Relaxed structures from a DFT study of the fcc Al(111) / MnP-type NiSi(010) junction

They can include metastable forms and reference structures, such as a clean host or a free molecule. Learned potentials proposed many of the starting structures, and made any amorphous part.

The stack (20 Al, 14 Ni and 14 Si atoms), relaxed in r2SCAN under constraints:
48
Lattice="5.0017 0 0 0 5.6097 0 0 0 35" pbc="T T F"
Al 1.719 0 6.5
Al 4.22 1.402 6.5
Al 1.719 2.805 6.5
Al 4.22 4.207 6.5
Al 3.376 0 8.793
Al 0.875 1.402 8.793
Al 3.376 2.805 8.793
Al 0.875 4.207 8.793
Al 2.537 1.394 11.095
Al 0.044 2.796 11.112
Al 2.549 4.191 11.113
Al 0.034 5.594 11.097
Al 4.19 1.38 13.394
Al 1.72 2.756 13.427
Al 4.222 4.218 13.43
Al 1.685 5.596 13.396
Al 3.497 2.846 15.68
Al 0.998 4.109 15.684
Al 3.154 0.08 15.763
Al 0.654 1.262 15.759
Si 2.143 1.675 17.74
Ni 0.369 3.087 17.721
Ni 2.87 3.868 17.719
Si 4.648 5.28 17.741
Ni 3.015 0.343 19.381
Ni 0.514 1.004 19.383
Si 3.857 2.563 19.383
Si 1.357 4.392 19.383
Si 2.071 1.597 21.069
Ni 0.416 3.144 21.081
Ni 2.917 3.812 21.08
Si 4.571 5.359 21.069
Ni 3.005 0.338 22.76
Ni 0.506 1.009 22.759
Si 3.852 2.548 22.766
Si 1.351 4.408 22.765
Si 2.066 1.599 24.45
Ni 0.417 3.144 24.45
Ni 2.918 3.813 24.45
Si 4.567 5.358 24.45
Ni 3.002 0.339 26.14
Ni 0.501 1.009 26.14
Si 3.854 2.553 26.14
Si 1.353 4.404 26.14
Si 2.066 1.599 27.831
Ni 0.417 3.144 27.831
Ni 2.918 3.813 27.831
Si 4.567 5.358 27.831

The stack (20 Al, 14 Ni and 14 Si atoms), relaxed in r2SCAN under constraints:
48
Lattice="5.0017 0 0 0 5.6097 0 0 0 35" pbc="T T F"
Al 1.719 0 6.5
Al 4.22 1.402 6.5
Al 1.719 2.805 6.5
Al 4.22 4.207 6.5
Al 3.376 0 8.793
Al 0.875 1.402 8.793
Al 3.376 2.805 8.793
Al 0.875 4.207 8.793
Al 2.542 1.392 11.1
Al 0.04 2.79 11.102
Al 2.526 4.186 11.103
Al 0.026 5.601 11.104
Al 1.69 0.012 13.388
Al 4.221 1.409 13.441
Al 1.721 2.761 13.441
Al 4.189 4.159 13.387
Al 0.855 4.197 15.604
Al 3.354 5.567 15.603
Al 0.765 1.307 15.844
Al 3.265 2.846 15.843
Ni 2.295 4.599 17.643
Ni 4.796 5.166 17.641
Si 3.161 1.18 17.802
Si 0.658 2.977 17.805
Si 1.327 0.182 19.348
Si 3.828 3.975 19.347
Ni 4.688 1.733 19.462
Ni 2.188 2.423 19.461
Si 3.115 1.128 21.107
Si 0.614 3.028 21.108
Ni 2.281 4.552 21.082
Ni 4.784 5.214 21.082
Si 1.337 0.195 22.778
Ni 4.687 1.743 22.778
Ni 2.189 2.413 22.779
Si 3.839 3.96 22.777
Si 3.126 1.153 24.467
Si 0.625 3.004 24.467
Ni 2.274 4.548 24.467
Ni 4.775 5.218 24.467
Si 1.339 0.199 26.157
Ni 4.691 1.743 26.157
Ni 2.191 2.413 26.157
Si 3.839 3.957 26.157
Si 3.126 1.153 27.848
Si 0.625 3.004 27.848
Ni 2.274 4.548 27.848
Ni 4.775 5.218 27.848

The stack (20 Al, 14 Ni and 14 Si atoms), relaxed in r2SCAN under constraints:
48
Lattice="5.0017 0 0 0 5.6097 0 0 0 35" pbc="T T F"
Al 1.719 0 6.5
Al 4.22 1.402 6.5
Al 1.719 2.805 6.5
Al 4.22 4.207 6.5
Al 3.376 0 8.793
Al 0.875 1.402 8.793
Al 3.376 2.805 8.793
Al 0.875 4.207 8.793
Al 0.048 0.007 11.105
Al 2.55 1.387 11.107
Al 0.043 2.796 11.081
Al 2.544 4.207 11.078
Al 4.179 1.444 13.427
Al 1.715 2.813 13.393
Al 4.217 4.207 13.396
Al 1.677 5.574 13.428
Al 4.887 0.102 15.69
Al 2.386 1.325 15.689
Al 0.279 2.949 15.772
Al 2.778 4.091 15.773
Ni 3.048 0.319 17.722
Ni 0.547 1.101 17.724
Si 3.772 2.511 17.732
Si 1.27 4.521 17.734
Si 2.06 1.629 19.38
Ni 0.397 3.184 19.376
Ni 2.899 3.847 19.374
Si 4.561 5.402 19.38
Ni 2.998 0.375 21.074
Ni 0.498 1.045 21.075
Si 3.844 2.591 21.063
Si 1.343 4.44 21.063
Si 2.063 1.64 22.759
Ni 0.406 3.178 22.751
Ni 2.909 3.851 22.753
Si 4.564 5.389 22.759
Ni 2.997 0.375 24.442
Ni 0.496 1.045 24.442
Si 3.849 2.589 24.442
Si 1.348 4.44 24.442
Si 2.061 1.635 26.132
Ni 0.412 3.179 26.132
Ni 2.913 3.849 26.132
Si 4.562 5.394 26.132
Ni 2.997 0.375 27.822
Ni 0.496 1.045 27.822
Si 3.849 2.589 27.822
Si 1.348 4.44 27.822

The stack (20 Al, 14 Ni and 14 Si atoms), relaxed in r2SCAN under constraints:
48
Lattice="5.0017 0 0 0 5.6097 0 0 0 35" pbc="T T F"
Al 1.719 0 6.5
Al 4.22 1.402 6.5
Al 1.719 2.805 6.5
Al 4.22 4.207 6.5
Al 3.376 0 8.793
Al 0.875 1.402 8.793
Al 3.376 2.805 8.793
Al 0.875 4.207 8.793
Al 0.056 0.009 11.097
Al 2.557 1.383 11.101
Al 0.041 2.799 11.106
Al 2.543 4.201 11.103
Al 4.206 1.427 13.449
Al 1.746 2.78 13.39
Al 4.239 4.227 13.39
Al 1.705 5.583 13.452
Al 0.266 2.875 15.694
Al 2.766 4.166 15.696
Al 4.916 0.14 15.824
Al 2.415 1.29 15.821
Si 3.954 1.716 17.787
Ni 2.201 3.153 17.761
Ni 4.702 3.902 17.755
Si 1.455 5.338 17.79
Ni 4.835 0.389 19.429
Ni 2.336 1.058 19.431
Si 0.681 2.614 19.422
Si 3.183 4.442 19.422
Si 3.893 1.648 21.116
Ni 2.239 3.197 21.124
Ni 4.741 3.86 21.125
Si 1.392 5.409 21.116
Ni 4.829 0.389 22.807
Ni 2.33 1.058 22.806
Si 0.676 2.6 22.811
Si 3.176 4.457 22.811
Si 3.891 1.649 24.497
Ni 2.242 3.193 24.497
Ni 4.743 3.863 24.497
Si 1.39 5.407 24.497
Ni 4.826 0.388 26.187
Ni 2.325 1.058 26.187
Si 0.677 2.602 26.187
Si 3.178 4.454 26.187
Si 3.891 1.649 27.878
Ni 2.242 3.193 27.878
Ni 4.743 3.863 27.878
Si 1.39 5.407 27.878

The stack (20 Al, 14 Ni and 14 Si atoms), relaxed in r2SCAN under constraints:
48
Lattice="5.0017 0 0 0 5.6097 0 0 0 35" pbc="T T F"
Al 1.719 0 6.5
Al 4.22 1.402 6.5
Al 1.719 2.805 6.5
Al 4.22 4.207 6.5
Al 3.376 0 8.793
Al 0.875 1.402 8.793
Al 3.376 2.805 8.793
Al 0.875 4.207 8.793
Al 2.539 1.389 11.102
Al 0.015 2.788 11.098
Al 2.534 4.208 11.097
Al 0.055 5.583 11.108
Al 4.239 1.337 13.415
Al 1.657 2.796 13.353
Al 4.157 4.188 13.434
Al 1.766 0.047 13.469
Al 3.268 2.584 15.583
Al 0.832 4.304 15.569
Al 0.702 1.519 15.91
Al 3.395 5.369 16.06
Ni 1.96 3.329 17.405
Ni 0.501 5.431 17.742
Si 4.476 3.403 17.751
Si 2.32 1.134 17.905
Ni 0.644 2.023 19.345
Si 4.037 0.392 19.413
Ni 3.157 2.639 19.511
Si 1.554 4.287 19.466
Si 2.19 1.411 21.148
Si 4.735 3.244 21.094
Ni 3.072 4.816 21.133
Ni 0.561 5.47 21.182
Si 3.991 0.472 22.825
Ni 0.652 2.006 22.83
Ni 3.164 2.681 22.822
Si 1.508 4.207 22.836
Si 2.216 1.417 24.513
Si 4.717 3.269 24.513
Ni 3.068 4.813 24.513
Ni 0.567 5.483 24.513
Si 4.004 0.464 26.203
Ni 0.651 2.008 26.203
Ni 3.152 2.678 26.203
Si 1.503 4.222 26.203
Si 2.216 1.417 27.894
Si 4.717 3.269 27.894
Ni 3.068 4.813 27.894
Ni 0.567 5.483 27.894

One of the parted halves (20 Al atoms), relaxed in r2SCAN with the first 8 atoms held:
20
Lattice="5.0017 0 0 0 5.6097 0 0 0 35" pbc="T T F"
Al 1.719 0 6.5
Al 4.22 1.402 6.5
Al 1.719 2.805 6.5
Al 4.22 4.207 6.5
Al 3.376 0 8.793
Al 0.875 1.402 8.793
Al 3.376 2.805 8.793
Al 0.875 4.207 8.793
Al 2.541 1.382 11.108
Al 0.04 2.785 11.109
Al 2.541 4.187 11.108
Al 0.04 5.589 11.108
Al 4.205 1.364 13.424
Al 1.703 2.767 13.424
Al 4.205 4.169 13.424
Al 1.704 5.572 13.424
Al 0.859 1.346 15.762
Al 3.36 2.748 15.762
Al 0.86 4.15 15.762
Al 3.36 5.553 15.762

One of the parted halves (14 Ni and 14 Si atoms), relaxed in r2SCAN with the first 12 atoms held:
28
Lattice="5.0017 0 0 0 5.6097 0 0 0 35" pbc="T T F"
Si 3.126 1.153 24.467
Si 0.625 3.004 24.467
Ni 2.274 4.548 24.467
Ni 4.775 5.218 24.467
Si 1.339 0.199 26.157
Ni 4.691 1.743 26.157
Ni 2.191 2.413 26.157
Si 3.839 3.957 26.157
Si 3.126 1.153 27.848
Si 0.625 3.004 27.848
Ni 2.274 4.548 27.848
Ni 4.775 5.218 27.848
Si 3.09 1.072 17.761
Si 0.588 3.082 17.758
Ni 2.292 4.553 17.863
Ni 4.794 5.211 17.862
Si 1.319 0.2 19.416
Ni 4.684 1.756 19.41
Ni 2.185 2.399 19.408
Si 3.82 3.955 19.416
Si 3.119 1.144 21.081
Si 0.618 3.011 21.082
Ni 2.271 4.545 21.126
Ni 4.773 5.219 21.126
Si 1.339 0.21 22.792
Ni 4.68 1.744 22.777
Ni 2.181 2.411 22.777
Si 3.841 3.945 22.792
